Relaxed structures: P-3m1 CaZn2As2(10-11) on P-62m SrP(10-10)

3 cells of CaZn2As2(10-11) on 2 of SrP(10-10), with [1-10-1] along [1-213]; the film is strained by +2.9% and −2.8% in the plane and −0.1% along its normal. The learned potential PET-MAD placed the film on the substrate, for up to three pairs of terminations. DFT then relaxed up to 6 Å on each side of the interface, with the rest of the substrate held and the rest of the film rigid, and the same atoms of each slab alone.

The strained slab of P-3m1 CaZn2As2(10-11) alone (42 As, 21 Ca and 42 Zn atoms), relaxed in r2SCAN+rVV10:
105
Lattice="6.0269 8.0547 0 -6.0269 8.0547 0 0 0 33.6" pbc="T T F"
Zn -4.969 7.93 6.897
Zn -0.951 7.93 6.897
Zn 3.067 7.93 6.897
As -2.96 6.612 6.967
As 1.058 6.611 6.966
As -0.951 14.666 6.966
Ca -0.951 4.461 7.316
Ca 3.067 4.461 7.316
Ca 1.058 12.516 7.316
As 1.058 2.259 7.378
As -0.951 10.314 7.378
As 3.067 10.314 7.378
Zn -2.96 9.216 8.316
Zn 1.058 9.218 8.316
Zn 5.076 9.218 8.316
Zn -2.96 6.244 9.458
Zn 1.058 6.244 9.457
Zn -0.951 14.299 9.457
As -0.951 4.95 10.218
As 3.067 4.95 10.218
As 1.058 13.004 10.218
Ca 1.058 2.731 10.448
Ca -0.951 10.786 10.448
Ca 3.067 10.786 10.448
As -2.961 8.555 10.692
As 1.057 8.555 10.692
As 5.075 8.555 10.692
Zn -4.97 7.265 11.374
Zn -0.952 7.265 11.374
Zn 3.066 7.265 11.374
Zn -0.948 4.505 12.681
Zn 3.07 4.505 12.681
Zn 1.061 12.56 12.681
As 1.062 3.227 13.397
As -0.947 11.282 13.397
As 3.071 11.282 13.397
Ca -2.958 9.072 13.618
Ca 1.06 9.072 13.618
Ca 5.078 9.072 13.618
As -4.968 6.859 13.841
As -0.951 6.859 13.841
As 3.067 6.859 13.841
Zn -2.961 5.581 14.556
Zn 1.057 5.581 14.556
Zn -0.952 13.636 14.556
Zn 1.061 2.821 15.863
Zn -0.948 10.876 15.863
Zn 3.07 10.876 15.863
As -0.947 1.543 16.579
As -2.956 9.598 16.579
As 1.062 9.598 16.579
Ca -4.967 7.388 16.8
Ca -0.949 7.388 16.8
Ca 3.069 7.388 16.8
As -2.96 5.175 17.023
As 1.058 5.175 17.023
As -0.951 13.23 17.023
Zn -0.952 3.897 17.738
Zn -2.961 11.952 17.738
Zn 1.057 11.952 17.738
Zn -2.957 9.192 19.045
Zn 1.061 9.192 19.045
Zn 5.079 9.192 19.045
As -4.965 7.914 19.761
As -0.947 7.914 19.761
As 3.071 7.914 19.761
Ca -2.958 5.704 19.982
Ca 1.06 5.704 19.982
Ca -0.949 13.758 19.982
As -0.951 3.491 20.205
As -2.96 11.546 20.205
As 1.058 11.546 20.205
Zn 1.057 2.213 20.919
Zn -0.952 10.268 20.919
Zn 3.066 10.268 20.919
Zn -4.966 7.508 22.226
Zn -0.948 7.508 22.226
Zn 3.07 7.508 22.226
As -2.958 6.212 22.891
As 1.06 6.212 22.891
As -0.949 14.266 22.891
Ca -0.952 3.99 23.154
Ca -2.961 12.044 23.154
Ca 1.057 12.044 23.154
As 1.058 1.77 23.383
As -0.951 9.825 23.383
As 3.067 9.825 23.383
Zn -2.959 8.522 24.132
Zn 1.058 8.522 24.132
Zn 5.076 8.522 24.132
Zn -2.96 5.557 25.258
Zn 1.058 5.557 25.258
Zn -0.951 13.612 25.258
As -0.952 4.452 26.218
As 3.066 4.452 26.218
As 1.057 12.507 26.218
Ca 1.056 2.253 26.298
Ca -0.953 10.308 26.298
Ca 3.065 10.308 26.298
As -2.96 8.147 26.622
As 1.058 8.147 26.622
As 5.076 8.147 26.622
Zn -4.969 6.827 26.707
Zn -0.951 6.827 26.707
Zn 3.067 6.827 26.707
